Relaxed surfaces of ZnTa3 (P4/nmm)

Miller indices refer to the conventional cell with roughly a = 3.2 Å, c = 13.0 Å. A slab's termination, or an adsorbate's site, needn't be the most stable one. Unless it was free, the lattice is the bulk crystal's, which may come from another functional.

A (001) slab (6 Ta and 2 Zn atoms), relaxed in r2SCAN:
8
Lattice="3.3518 0 0 0 3.3518 0 0 0 25.8051" pbc="T T F"
Zn 2.514 2.514 7.519
Ta 0.838 0.838 8.934
Ta 2.514 2.514 10.45
Ta 0.838 0.838 12.044
Ta 2.514 2.514 13.761
Ta 0.838 0.838 15.355
Ta 2.514 2.514 16.872
Zn 0.838 0.838 18.286
